Relaxed point defects in Ba2CeO4 (Pbam)

Each is one defect in a periodic cell, named by the atoms that it adds and removes. Nearby atoms may have rearranged, and its site needn't be the most stable one. Unless it was free, the lattice is the bulk crystal's, which may come from another functional.

O in place of one Ce atom (Ba16Ce7O33, charge -4), loosely relaxed in r2SCAN:
56
Lattice="-6.4555 0 7.3875 -6.4555 0 -7.3875 0 -10.8912 0" pbc="T T T"
O -7.245 -9.111 -5.55
O -7.829 -7.725 -5.536
O -5.304 -2.585 -5.54
Ba -9.231 -9.141 -3.68
Ba -6.018 -7.523 -3.674
Ba -6.801 -3.504 -3.701
Ba -3.662 -1.841 -3.7
O -8.221 -5.825 -3.561
O -4.651 -5.134 -3.637
O -4.821 -10.383 -3.15
O -8.076 -0.579 -3.133
O -10.479 -7.495 -1.926
Ce -3.206 -5.485 -1.853
O -2.412 -3.479 -1.95
O -7.304 -8.85 -1.805
O -4.021 -7.497 -1.769
Ce -9.659 -5.483 -1.848
O -8.862 -3.479 -1.751
O -5.578 -2.127 -1.806
Ce -6.44 -0.047 -1.819
O -11.273 -10.389 -0.539
O -1.614 -0.586 -0.549
O -1.76 -5.82 -0.144
O -11.102 -5.127 -0.066
Ba -2.778 -9.143 -0.012
Ba -9.223 -8.95 -0.012
Ba -12.481 -7.513 -0.025
Ba -6.028 -7.385 0.007
O -8.317 -5.95 0.049
O -4.546 -5.034 0.045
Ba -6.857 -3.577 0.01
Ba -0.347 -3.492 0.005
Ba -3.637 -2.06 -0.023
Ba -10.115 -1.846 0
O -5.041 -10.482 0.105
O -7.814 -0.497 0.125
O -7.264 -8.861 1.847
O -10.521 -7.466 1.843
O -4.176 -7.484 1.844
Ce -3.07 -5.624 1.842
Ce -9.775 -5.398 1.842
O -2.345 -3.562 1.845
O -8.752 -3.497 1.843
O -5.601 -2.117 1.847
Ce -6.423 -0.042 1.849
O -5.039 -10.478 3.59
O -8.317 -5.949 3.634
O -4.542 -5.034 3.639
O -7.812 -0.497 3.581
Ba -9.222 -8.949 3.705
Ba -6.028 -7.385 3.684
Ba -6.858 -3.576 3.681
Ba -3.635 -2.059 3.714
O -7.306 -8.854 5.499
O -5.575 -2.13 5.495
Ce -6.437 -0.05 5.52

O in place of one Ce atom (Ba16Ce7O33, charge +1, atomic moments summing to 0.9 μB), loosely relaxed in r2SCAN:
56
Lattice="-6.4555 0 7.3875 -6.4555 0 -7.3875 0 -10.8912 0" pbc="T T T"
O -7.005 -10.728 -6.514
O -5.66 -1.681 -5.674
O -6.655 -0.696 -5.341
O -8.258 -5.887 -3.699
O -4.671 -4.935 -3.688
Ba -6.886 -3.433 -3.688
Ba -3.636 -1.793 -3.662
Ba -6.019 -7.317 -3.603
Ba -9.406 -9.036 -3.474
O -8.165 -0.473 -2.958
O -4.718 -10.306 -2.939
O -10.596 -7.347 -1.857
O -2.389 -3.383 -1.854
Ce -6.447 -10.843 -1.794
O -7.277 -8.76 -1.823
O -4.118 -7.361 -1.798
Ce -9.695 -5.393 -1.846
Ce -3.246 -5.378 -1.834
O -8.826 -3.435 -1.85
O -5.631 -2.03 -1.847
O -11.022 -10.295 -0.905
Ba -2.946 -8.971 -0.088
Ba -10.028 -1.738 -0.142
Ba -9.187 -8.813 0.035
Ba -12.461 -7.362 -0.047
O -8.353 -5.891 0.043
O -1.824 -5.94 0
O -11.122 -4.976 0.008
O -4.577 -4.91 0.03
Ba -6.912 -3.507 0.016
Ba -0.41 -3.491 -0.036
Ba -3.746 -1.996 0.008
O -1.48 -0.532 -0.014
O -5.1 -10.405 0.074
Ba -6.057 -7.289 0.051
O -7.784 -0.405 0.069
Ce -9.758 -5.384 1.847
O -8.959 -3.367 1.835
O -2.342 -3.433 1.827
O -5.654 -2.035 1.837
Ce -6.476 -10.867 1.86
O -7.262 -8.797 1.887
O -3.941 -7.506 1.867
O -10.648 -7.43 1.874
Ce -3.175 -5.443 1.852
O -5.081 -10.42 3.547
Ba -9.196 -8.835 3.721
Ba -6.054 -7.277 3.678
O -8.37 -5.887 3.691
O -4.575 -4.926 3.662
Ba -6.901 -3.487 3.668
Ba -3.685 -1.976 3.664
O -7.814 -0.427 3.711
Ce -6.318 -10.83 5.445
O -5.629 -2.033 5.511
O -7.299 -8.836 5.59

O in place of one Ce atom (Ba16Ce7O33, charge -1, atomic moments summing to 0.9 μB), loosely relaxed in r2SCAN:
56
Lattice="-6.4555 0 7.3875 -6.4555 0 -7.3875 0 -10.8912 0" pbc="T T T"
O -6.541 -10.707 -6.526
O -7.551 -8.441 -5.582
O -5.278 -2.62 -5.585
Ba -9.238 -9.063 -3.698
Ba -6.032 -7.418 -3.66
O -8.262 -5.921 -3.719
Ba -6.807 -3.481 -3.724
Ba -3.72 -1.832 -3.737
O -4.626 -5.057 -3.632
O -4.809 -10.328 -3.136
O -8.123 -0.51 -3.137
Ce -6.46 -10.882 -1.866
O -10.542 -7.551 -1.893
Ce -9.661 -5.519 -1.88
Ce -3.213 -5.393 -1.87
O -2.373 -3.362 -1.889
O -7.34 -8.806 -1.793
O -4.043 -7.396 -1.799
O -8.873 -3.522 -1.814
O -5.585 -2.057 -1.809
Ba -2.874 -8.945 -0.052
Ba -12.533 -7.361 -0.054
O -1.829 -5.887 -0.056
O -11.078 -5.079 -0.129
O -11.825 -10.357 0.049
Ba -9.249 -8.922 0.012
Ba -6.063 -7.327 -0.014
O -8.354 -5.97 0.014
O -4.557 -4.931 0.009
Ba -6.851 -3.556 -0.041
Ba -0.328 -3.516 0
Ba -10.087 -1.951 0.002
Ba -3.649 -1.965 -0.015
O -1.145 -0.428 0.047
O -5.032 -10.448 0.115
O -7.888 -0.434 0.126
O -7.296 -8.854 1.801
O -4.101 -7.454 1.806
O -10.577 -7.409 1.807
Ce -3.17 -5.484 1.823
Ce -9.769 -5.366 1.827
O -8.741 -3.472 1.805
O -2.356 -3.458 1.809
O -5.598 -2.04 1.803
Ce -6.453 -0.01 1.765
Ba -6.028 -7.356 3.64
O -8.323 -5.906 3.65
O -7.832 -0.471 3.646
O -5.086 -10.413 3.657
Ba -9.275 -8.853 3.663
O -4.581 -5.001 3.655
Ba -6.883 -3.536 3.66
Ba -3.62 -2.038 3.689
Ce -6.467 -10.887 5.284
O -7.32 -8.916 5.469
O -5.601 -1.948 5.487

O in place of one Ce atom (Ba16Ce7O33, charge -3, atomic moments summing to 0.9 μB), loosely relaxed in r2SCAN:
56
Lattice="-6.4555 0 7.3875 -6.4555 0 -7.3875 0 -10.8912 0" pbc="T T T"
O -7.312 -9.052 -5.542
O -7.794 -7.693 -5.545
O -5.33 -2.577 -5.542
Ba -6.803 -3.527 -3.696
Ba -3.653 -1.845 -3.7
Ba -9.291 -9.151 -3.631
Ba -5.955 -7.512 -3.622
O -8.196 -5.887 -3.595
O -4.636 -5.125 -3.62
O -4.82 -10.375 -3.164
O -8.1 -0.55 -3.15
O -10.477 -7.492 -1.92
Ce -3.19 -5.484 -1.858
O -2.398 -3.485 -1.929
O -7.303 -8.849 -1.813
O -4.019 -7.488 -1.777
Ce -9.647 -5.491 -1.849
O -8.857 -3.492 -1.768
O -5.579 -2.124 -1.822
Ce -6.451 -0.045 -1.84
O -11.277 -10.374 -0.525
O -1.632 -0.55 -0.527
Ba -2.842 -9.149 -0.062
Ba -12.411 -7.505 -0.078
O -1.743 -5.887 -0.111
O -11.086 -5.123 -0.078
Ba -9.204 -8.973 0.005
Ba -6.04 -7.378 0.009
O -8.317 -5.949 0.044
O -4.535 -5.031 0.047
Ba -6.85 -3.574 0.009
Ba -0.351 -3.526 -0.002
Ba -3.631 -2.048 -0.008
Ba -10.109 -1.839 -0.003
O -5.064 -10.491 0.092
O -7.813 -0.508 0.112
O -7.254 -8.865 1.847
O -10.527 -7.462 1.844
O -4.157 -7.49 1.843
Ce -3.127 -5.586 1.842
Ce -9.756 -5.403 1.847
O -2.336 -3.564 1.846
O -8.764 -3.497 1.84
O -5.603 -2.115 1.845
Ce -6.431 -0.05 1.853
O -5.061 -10.484 3.604
O -8.312 -5.95 3.64
O -4.533 -5.028 3.637
O -7.816 -0.509 3.596
Ba -9.205 -8.97 3.685
Ba -6.036 -7.378 3.681
Ba -6.855 -3.573 3.679
Ba -3.635 -2.045 3.701
O -7.303 -8.855 5.507
O -5.579 -2.131 5.516
Ce -6.444 -0.054 5.534

Ba in place of one O atom (Ba17Ce8O31, charge +2), relaxed in r2SCAN:
56
Lattice="-6.4555 0 7.3875 -6.4555 0 -7.3875 0 -10.8912 0" pbc="T T T"
Ce -6.5 -10.796 -5.537
O -7.285 -8.842 -5.542
O -5.088 -10.47 -3.739
Ba -9.268 -8.962 -3.719
O -8.33 -5.851 -3.704
O -7.83 -0.489 -3.71
Ba -6.102 -7.318 -3.637
Ba -3.549 -1.83 -3.603
Ba -7.097 -3.383 -3.517
O -4.983 -4.926 -3.113
Ce -6.465 -10.86 -1.854
O -7.325 -8.903 -1.878
O -4.027 -7.491 -1.867
Ce -9.76 -5.419 -1.926
O -2.455 -3.344 -1.891
O -10.483 -7.492 -1.834
Ce -3.304 -5.418 -1.773
O -8.912 -3.347 -1.806
O -5.566 -1.906 -1.825
O -11.443 -4.933 -0.59
O -8.144 -5.996 -0.242
Ba -0.641 -3.384 -0.182
Ba -9.351 -9.004 -0.087
Ba -5.9 -7.446 -0.09
Ba -12.557 -7.32 -0.06
Ba -10.002 -1.83 -0.092
O -5.146 -10.32 0.05
Ba -2.81 -8.961 0.023
O -1.873 -5.853 0.003
Ba -6.81 -3.52 -0.02
O -1.374 -0.486 0.02
O -7.86 -0.398 0.04
O -11.542 -10.471 0.054
O -4.607 -4.963 0.082
Ba -3.698 -1.841 0.056
Ce -6.501 -10.804 1.849
O -7.559 -8.382 1.845
O -4.042 -7.467 1.845
O -10.506 -7.202 1.847
Ce -8.579 -6.242 1.844
Ce -3.218 -5.422 1.843
Ba -11.1 -4.466 1.841
O -8.769 -3.756 1.845
O -2.361 -3.37 1.844
O -5.687 -1.911 1.845
O -5.141 -10.324 3.643
O -4.608 -4.963 3.604
Ba -3.699 -1.843 3.634
Ba -6.808 -3.518 3.712
O -7.856 -0.401 3.658
Ba -9.349 -9.006 3.779
Ba -5.903 -7.446 3.778
O -8.143 -5.994 3.93
O -5.562 -1.906 5.519
Ce -6.463 -10.859 5.55
O -7.322 -8.903 5.568

Ba in place of one O atom (Ba17Ce8O31, charge +4), relaxed in r2SCAN:
56
Lattice="-6.4555 0 7.3875 -6.4555 0 -7.3875 0 -10.8912 0" pbc="T T T"
O -7.094 -9.015 -5.741
O -5.57 -1.821 -5.677
Ce -6.91 -0.269 -5.189
O -5.284 -10.479 -3.807
Ba -6.07 -7.44 -3.776
O -4.574 -4.996 -3.786
Ba -3.744 -2.002 -3.768
O -8.329 -5.981 -3.7
Ba -6.859 -3.647 -3.651
Ba -9.392 -8.923 -3.626
O -8.092 -0.468 -3.447
O -7.177 -8.85 -1.941
O -3.996 -7.426 -1.884
Ce -9.645 -5.496 -1.85
Ce -3.24 -5.379 -1.875
O -8.77 -3.542 -1.858
O -2.316 -3.356 -1.915
O -5.634 -2 -1.851
Ce -6.431 -10.878 -1.77
O -10.619 -7.596 -1.648
O -5.034 -10.404 0.001
Ba -11.7 -9.751 0.011
Ba -2.739 -8.919 0.001
Ba -8.758 -8.595 -0.002
Ba -5.809 -7.306 0
Ba -12.617 -6.766 -0.002
O -8.264 -5.987 0
O -1.963 -5.772 -0.001
O -4.583 -4.927 0
O -10.94 -4.804 0
Ba -6.797 -3.585 0.001
Ba -0.431 -3.342 -0.001
Ba -9.906 -2.129 -0.002
Ba -3.663 -1.943 0
O -1.278 -0.526 0
O -7.871 -0.321 0
O -10.622 -7.602 1.647
Ce -6.433 -10.878 1.771
Ce -9.646 -5.496 1.849
O -7.179 -8.849 1.94
O -3.997 -7.424 1.885
Ce -3.238 -5.378 1.875
O -8.772 -3.542 1.857
O -2.314 -3.354 1.913
O -5.635 -2 1.851
O -8.09 -0.467 3.451
Ba -9.391 -8.923 3.626
O -8.33 -5.982 3.698
Ba -6.86 -3.646 3.652
O -5.283 -10.477 3.804
Ba -6.069 -7.439 3.774
O -4.574 -4.993 3.785
Ba -3.746 -2.003 3.767
Ce -6.904 -0.263 5.192
O -7.087 -9.011 5.748
O -5.57 -1.822 5.676

Ba in place of one O atom (Ba17Ce8O31, charge +3, atomic moments summing to 0.9 μB), relaxed in r2SCAN:
56
Lattice="-6.4555 0 7.3875 -6.4555 0 -7.3875 0 -10.8912 0" pbc="T T T"
O -7.091 -8.979 -5.748
O -5.55 -1.849 -5.684
Ce -6.935 -0.281 -5.179
O -5.266 -10.462 -3.763
Ba -6.071 -7.448 -3.777
O -4.577 -4.998 -3.773
Ba -3.753 -1.989 -3.773
O -8.32 -5.97 -3.712
Ba -6.855 -3.637 -3.654
Ba -9.393 -8.934 -3.627
O -8.113 -0.468 -3.39
O -7.187 -8.832 -1.931
O -3.994 -7.423 -1.884
Ce -3.237 -5.377 -1.874
O -8.76 -3.544 -1.857
O -2.318 -3.356 -1.916
Ce -6.432 -10.873 -1.775
Ce -9.639 -5.496 -1.849
O -5.633 -2.009 -1.844
O -10.608 -7.586 -1.659
O -5.033 -10.394 0
Ba -11.736 -9.79 0.011
Ba -2.725 -8.926 0.001
Ba -8.786 -8.608 -0.001
Ba -5.809 -7.321 0
Ba -12.616 -6.79 -0.002
O -8.252 -5.996 -0.005
O -1.956 -5.766 0.001
O -4.584 -4.935 0.002
O -10.938 -4.813 -0.007
Ba -6.793 -3.586 0
Ba -0.418 -3.342 -0.001
Ba -9.901 -2.121 -0.003
Ba -3.659 -1.937 0
O -1.324 -0.533 -0.002
O -7.873 -0.314 0
O -10.612 -7.595 1.658
Ce -6.432 -10.873 1.775
Ce -9.64 -5.494 1.849
O -5.632 -2.009 1.845
O -7.188 -8.832 1.93
O -3.994 -7.422 1.886
Ce -3.236 -5.377 1.875
O -8.759 -3.538 1.855
O -2.316 -3.356 1.915
O -8.109 -0.467 3.395
Ba -9.393 -8.934 3.628
O -8.318 -5.969 3.716
Ba -6.855 -3.636 3.656
O -5.264 -10.461 3.761
Ba -6.07 -7.447 3.776
O -4.573 -4.998 3.777
Ba -3.753 -1.992 3.773
Ce -6.929 -0.275 5.182
O -5.552 -1.85 5.681
O -7.083 -8.977 5.752

Ba in place of one Ce atom (Ba17Ce7O32, charge -1, atomic moments summing to 0.8 μB), loosely relaxed in r2SCAN:
56
Lattice="-6.4555 0 7.3875 -6.4555 0 -7.3875 0 -10.8912 0" pbc="T T T"
O -7.457 -8.647 -5.54
O -5.452 -2.244 -5.541
Ba -6.454 0 -5.543
O -8.289 -5.9 -3.68
O -4.615 -4.978 -3.679
Ba -9.322 -9.002 -3.633
Ba -6.053 -7.35 -3.648
Ba -6.857 -3.535 -3.644
Ba -3.589 -1.898 -3.635
O -4.935 -10.407 -3.377
O -7.972 -0.49 -3.378
O -10.544 -7.428 -1.87
Ce -9.683 -5.448 -1.85
O -2.362 -3.465 -1.867
Ce -6.455 -10.889 -1.797
O -7.309 -8.827 -1.824
O -4.09 -7.425 -1.829
Ce -3.225 -5.444 -1.85
O -8.821 -3.466 -1.826
O -5.6 -2.06 -1.819
O -11.392 -10.4 -0.312
O -1.519 -0.485 -0.312
Ba -2.862 -8.995 -0.061
Ba -12.509 -7.357 -0.051
Ba -10.046 -1.888 -0.062
Ba -9.256 -8.935 -0.007
Ba -6.06 -7.363 0.016
O -8.327 -5.927 0.018
O -1.844 -5.915 -0.017
O -11.069 -4.991 -0.017
O -4.582 -4.966 0.019
Ba -6.847 -3.53 0.016
Ba -0.398 -3.541 -0.05
Ba -3.648 -1.957 -0.005
O -5.082 -10.414 0.068
O -7.826 -0.474 0.067
O -7.305 -8.85 1.847
O -10.582 -7.456 1.845
O -4.075 -7.442 1.848
Ce -3.197 -5.455 1.846
Ce -9.712 -5.436 1.846
O -8.834 -3.45 1.842
O -2.326 -3.435 1.845
O -5.605 -2.041 1.847
Ce -6.455 0 1.849
O -5.086 -10.418 3.636
O -7.824 -0.477 3.635
Ba -9.263 -8.936 3.696
Ba -6.059 -7.358 3.674
O -8.326 -5.929 3.668
O -4.583 -4.963 3.671
Ba -6.852 -3.534 3.675
Ba -3.65 -1.956 3.697
O -7.309 -8.832 5.51
O -5.6 -2.064 5.515
Ce -6.455 -0.002 5.5

Ce in place of one O atom (Ba16Ce9O31, charge +2), loosely relaxed in r2SCAN:
56
Lattice="-6.4555 0 7.3875 -6.4555 0 -7.3875 0 -10.8912 0" pbc="T T T"
O -7.117 -8.742 -5.83
O -5.579 -2.099 -5.442
Ce -6.48 -0.182 -5.244
O -4.624 -5.077 -3.78
Ba -6.07 -7.44 -3.721
O -8.372 -6.043 -3.7
Ba -6.83 -3.657 -3.656
Ba -3.584 -1.984 -3.713
O -5.075 -10.411 -3.615
Ba -9.325 -8.922 -3.648
O -7.863 -0.463 -3.642
O -4.111 -7.462 -1.875
Ce -3.325 -5.419 -1.865
O -8.778 -3.544 -1.883
O -2.344 -3.432 -1.863
O -5.554 -2.035 -1.856
O -7.292 -8.901 -1.848
Ce -9.653 -5.517 -1.841
Ce -6.402 -0.023 -1.775
O -10.798 -7.601 -1.574
O -5.005 -10.451 -0.001
Ce -12.166 -9.26 -0.016
Ba -9.071 -8.959 0.004
Ba -2.874 -8.831 0.002
Ba -6.027 -7.331 0.002
Ba -12.676 -6.388 0.029
O -8.325 -6.02 -0.002
O -2.147 -5.935 -0.002
O -4.683 -4.935 0.003
O -10.905 -4.684 0.005
Ba -6.849 -3.519 -0.004
Ba -0.452 -3.177 -0.003
Ba -10.007 -2.106 -0.003
Ba -3.652 -1.94 -0.001
O -7.749 -0.545 0.001
O -0.951 -0.408 -0.002
O -10.772 -7.591 1.596
Ce -9.643 -5.515 1.843
Ce -6.399 -0.022 1.77
O -7.289 -8.902 1.853
O -4.108 -7.46 1.88
Ce -3.323 -5.416 1.868
O -8.773 -3.54 1.881
O -2.34 -3.431 1.858
O -5.553 -2.034 1.854
O -5.077 -10.41 3.615
O -7.859 -0.476 3.632
Ba -9.324 -8.925 3.653
Ba -6.069 -7.432 3.73
O -8.375 -6.044 3.7
Ba -6.825 -3.661 3.655
Ba -3.58 -1.986 3.711
O -4.624 -5.075 3.775
Ce -6.483 -0.19 5.241
O -5.577 -2.104 5.438
O -7.133 -8.748 5.818

Ce in place of one O atom (Ba16Ce9O31, charge +4, atomic moments summing to 1.4 μB), loosely relaxed in r2SCAN:
56
Lattice="-6.4555 0 7.3875 -6.4555 0 -7.3875 0 -10.8912 0" pbc="T T T"
Ce -6.511 -10.779 -5.536
O -7.279 -8.818 -5.538
O -5.118 -10.475 -3.756
Ba -9.278 -8.963 -3.724
O -8.348 -5.827 -3.698
O -7.831 -0.485 -3.747
Ba -6.151 -7.3 -3.65
Ba -7.1 -3.367 -3.602
Ba -3.591 -1.868 -3.603
O -4.87 -4.776 -3.457
O -7.345 -8.911 -1.892
O -4.035 -7.423 -1.914
Ce -9.715 -5.398 -1.925
O -2.439 -3.366 -1.875
Ce -6.494 -10.876 -1.847
O -10.498 -7.425 -1.785
Ce -3.253 -5.399 -1.777
O -8.896 -3.366 -1.82
O -5.617 -1.932 -1.833
O -8.112 -5.957 -0.26
O -11.32 -4.773 -0.237
Ba -9.38 -9.048 -0.11
Ba -5.86 -7.487 -0.135
Ba -0.64 -3.363 -0.089
Ba -10.049 -1.867 -0.094
O -5.171 -10.319 0.047
Ba -2.817 -8.965 0.031
Ba -12.607 -7.299 -0.042
O -1.887 -5.824 -0.003
O -4.624 -4.978 0.004
Ba -6.831 -3.483 -0.017
Ba -3.715 -1.83 0.037
O -7.858 -0.432 0.049
O -11.575 -10.478 0.074
O -1.374 -0.483 0.063
Ce -6.52 -10.826 1.848
O -7.542 -8.513 1.836
O -4.065 -7.437 1.846
O -10.449 -7.081 1.845
Ce -8.321 -6.413 1.826
Ce -3.269 -5.402 1.845
O -8.975 -3.654 1.845
O -2.451 -3.368 1.846
O -5.697 -1.908 1.848
Ce -10.784 -4.777 1.852
O -5.168 -10.317 3.647
O -4.635 -4.98 3.681
Ba -6.834 -3.481 3.71
Ba -3.715 -1.83 3.655
O -7.855 -0.427 3.653
Ba -9.375 -9.037 3.796
Ba -5.872 -7.477 3.819
O -8.127 -5.947 3.916
Ce -6.492 -10.87 5.548
O -5.618 -1.926 5.527
O -7.341 -8.904 5.586

Ce in place of one O atom (Ba16Ce9O31, charge +6), loosely relaxed in r2SCAN:
56
Lattice="-6.4555 0 7.3875 -6.4555 0 -7.3875 0 -10.8912 0" pbc="T T T"
O -6.974 -8.863 -5.957
O -5.555 -1.897 -5.582
Ce -6.746 -0.238 -5.226
O -4.603 -5.09 -3.888
O -5.213 -10.435 -3.839
Ba -6.099 -7.447 -3.777
O -8.378 -6.029 -3.654
Ba -6.831 -3.662 -3.665
Ba -3.654 -2.007 -3.746
Ba -9.41 -8.941 -3.597
O -8.005 -0.427 -3.57
O -7.199 -8.887 -1.94
O -4.069 -7.455 -1.928
Ce -3.309 -5.417 -1.885
O -8.76 -3.549 -1.863
O -2.319 -3.449 -1.889
O -5.584 -2 -1.883
Ce -9.608 -5.471 -1.838
Ce -6.37 -0.004 -1.783
O -10.85 -7.865 -1.426
O -5.011 -10.432 0
Ce -11.898 -9.122 -0.001
Ba -8.757 -8.832 0.002
Ba -2.807 -8.846 0.001
Ba -5.895 -7.29 0.001
Ba -12.715 -6.329 0.009
O -8.329 -6.054 0.001
O -2.167 -6.002 -0.001
O -4.634 -4.915 -0.001
O -10.85 -4.679 0.001
Ba -6.807 -3.519 0.001
Ba -0.463 -3.17 -0.002
Ba -9.933 -2.078 -0.001
Ba -3.66 -1.952 0.001
O -1.096 -0.509 -0.001
O -7.755 -0.424 0
O -10.851 -7.869 1.429
Ce -9.606 -5.47 1.839
Ce -6.37 -0.002 1.783
O -7.198 -8.886 1.941
O -4.07 -7.454 1.928
Ce -3.31 -5.415 1.885
O -8.759 -3.547 1.863
O -2.317 -3.449 1.887
O -5.585 -1.998 1.885
Ba -9.412 -8.942 3.593
O -8.005 -0.428 3.569
O -8.376 -6.029 3.652
Ba -6.831 -3.662 3.665
Ba -3.65 -2.009 3.745
O -5.214 -10.434 3.841
Ba -6.099 -7.445 3.778
O -4.603 -5.09 3.888
Ce -6.747 -0.237 5.226
O -5.554 -1.895 5.581
O -6.973 -8.861 5.957

Ce in place of one O atom (Ba16Ce9O31, charge +5, atomic moments summing to 0.9 μB), loosely relaxed in r2SCAN:
56
Lattice="-6.4555 0 7.3875 -6.4555 0 -7.3875 0 -10.8912 0" pbc="T T T"
O -6.984 -8.887 -5.907
O -5.555 -1.891 -5.602
Ce -6.767 -0.224 -5.23
O -4.606 -5.069 -3.866
O -5.219 -10.444 -3.812
Ba -6.098 -7.45 -3.776
O -8.384 -6.029 -3.663
Ba -6.84 -3.65 -3.666
Ba -3.672 -1.996 -3.746
Ba -9.411 -8.938 -3.599
O -8.006 -0.449 -3.547
O -7.197 -8.883 -1.935
O -4.063 -7.448 -1.921
Ce -3.307 -5.414 -1.882
O -8.763 -3.563 -1.865
O -2.326 -3.441 -1.895
O -5.593 -2.001 -1.873
Ce -9.628 -5.498 -1.832
Ce -6.384 -0.002 -1.782
O -10.784 -7.769 -1.489
O -5.015 -10.426 0
Ce -11.863 -9.211 -0.002
Ba -8.765 -8.781 0.001
Ba -2.78 -8.845 0
Ba -5.88 -7.299 0.002
Ba -12.692 -6.395 0.016
O -8.308 -6.047 0
O -2.144 -5.971 -0.003
O -4.637 -4.918 0.001
O -10.863 -4.704 -0.002
Ba -6.804 -3.532 0
Ba -0.449 -3.205 -0.003
Ba -9.927 -2.109 -0.001
Ba -3.649 -1.945 -0.001
O -1.141 -0.515 0
O -7.771 -0.414 0
O -10.78 -7.779 1.495
Ce -9.626 -5.499 1.832
Ce -6.383 -0.001 1.782
O -7.196 -8.883 1.937
O -4.063 -7.446 1.922
Ce -3.308 -5.413 1.882
O -8.763 -3.563 1.864
O -2.324 -3.441 1.891
O -5.592 -2.001 1.873
O -8.004 -0.454 3.545
Ba -9.41 -8.941 3.599
O -8.383 -6.027 3.66
Ba -6.84 -3.648 3.665
Ba -3.672 -1.997 3.744
O -5.217 -10.441 3.813
Ba -6.099 -7.447 3.781
O -4.605 -5.065 3.863
Ce -6.766 -0.223 5.229
O -5.553 -1.89 5.601
O -6.984 -8.884 5.907

Ce in place of one Ba atom (Ba15Ce9O32, charge +2), loosely relaxed in r2SCAN:
56
Lattice="-6.4555 0 7.3875 -6.4555 0 -7.3875 0 -10.8912 0" pbc="T T T"
O -7.114 -8.65 -5.806
Ce -6.414 -10.856 -5.564
O -5.579 -1.97 -5.529
O -7.834 -0.365 -3.775
O -5.086 -10.358 -3.728
Ba -9.3 -8.937 -3.683
Ba -6.093 -7.366 -3.68
O -4.603 -5.008 -3.693
Ba -6.838 -3.528 -3.69
Ba -3.604 -1.91 -3.696
O -8.402 -6.021 -3.621
Ce -6.451 -10.876 -1.854
Ce -3.192 -5.477 -1.889
O -2.35 -3.498 -1.861
O -5.6 -1.997 -1.863
O -7.342 -8.883 -1.845
O -4.058 -7.455 -1.842
Ce -9.762 -5.465 -1.832
O -8.868 -3.489 -1.834
O -10.823 -7.466 -1.647
O -11.508 -10.422 -0.005
O -5.117 -10.4 -0.004
Ba -9.264 -8.982 -0.004
Ba -2.823 -8.974 -0.005
Ce -12.495 -7.379 -0.002
Ba -6.068 -7.367 0
O -1.476 -6.107 0
O -8.413 -5.946 -0.007
O -11.28 -5.206 -0.003
O -4.483 -4.997 -0.006
Ba -6.849 -3.534 -0.008
Ba -0.384 -3.498 0
Ba -10.061 -1.882 -0.004
Ba -3.617 -1.94 -0.002
O -7.802 -0.496 -0.001
O -1.323 -0.448 -0.008
O -10.815 -7.461 1.643
Ce -6.447 -10.873 1.849
O -7.342 -8.884 1.838
O -4.054 -7.457 1.837
Ce -9.754 -5.458 1.825
O -8.862 -3.483 1.821
Ce -3.19 -5.479 1.88
O -2.352 -3.497 1.856
O -5.602 -1.997 1.858
O -8.401 -6.023 3.612
O -5.086 -10.353 3.723
Ba -9.302 -8.934 3.678
Ba -6.091 -7.362 3.665
O -4.603 -5.005 3.685
Ba -6.843 -3.533 3.682
Ba -3.603 -1.901 3.687
O -7.834 -0.366 3.763
O -5.583 -1.967 5.52
Ce -6.413 -10.849 5.553
O -7.114 -8.644 5.797

Ce in place of one Ba atom (Ba15Ce9O32, charge +1, atomic moments summing to 0.9 μB), loosely relaxed in r2SCAN:
56
Lattice="-6.4555 0 7.3875 -6.4555 0 -7.3875 0 -10.8912 0" pbc="T T T"
O -7.18 -8.73 -5.722
Ce -6.426 -10.852 -5.553
O -5.584 -1.971 -5.527
O -5.08 -10.377 -3.712
Ba -9.29 -8.925 -3.697
Ba -6.083 -7.378 -3.68
O -4.603 -4.994 -3.676
Ba -6.84 -3.521 -3.683
Ba -3.607 -1.921 -3.693
O -7.836 -0.393 -3.746
O -8.377 -5.998 -3.645
Ce -6.45 -10.879 -1.852
Ce -3.192 -5.475 -1.86
O -2.354 -3.477 -1.86
O -5.595 -1.995 -1.86
O -7.339 -8.888 -1.844
O -4.077 -7.452 -1.845
Ce -9.746 -5.458 -1.843
O -8.846 -3.465 -1.839
O -10.74 -7.478 -1.706
O -11.514 -10.428 0.001
O -5.104 -10.41 -0.008
Ba -9.274 -8.975 0.006
Ba -2.825 -8.952 -0.005
Ce -12.496 -7.374 -0.009
Ba -6.062 -7.38 -0.007
O -1.604 -6.043 -0.006
O -8.374 -5.94 -0.006
O -11.237 -5.147 -0.01
O -4.529 -4.986 -0.001
Ba -6.849 -3.52 -0.01
Ba -0.389 -3.492 -0.008
Ba -3.619 -1.952 -0.006
Ba -10.061 -1.902 -0.004
O -7.809 -0.492 -0.007
O -1.34 -0.458 0.002
O -10.748 -7.463 1.703
Ce -6.449 -10.883 1.841
O -7.331 -8.886 1.84
O -4.074 -7.451 1.84
Ce -9.743 -5.457 1.826
O -8.845 -3.465 1.828
O -5.594 -2.001 1.849
Ce -3.189 -5.474 1.86
O -2.349 -3.477 1.853
O -8.379 -5.993 3.637
O -5.078 -10.378 3.705
Ba -9.292 -8.923 3.687
Ba -6.081 -7.37 3.679
O -4.606 -4.993 3.664
Ba -6.839 -3.515 3.688
Ba -3.611 -1.926 3.684
O -7.835 -0.391 3.734
O -5.578 -1.973 5.525
Ce -6.427 -10.854 5.551
O -7.188 -8.728 5.709
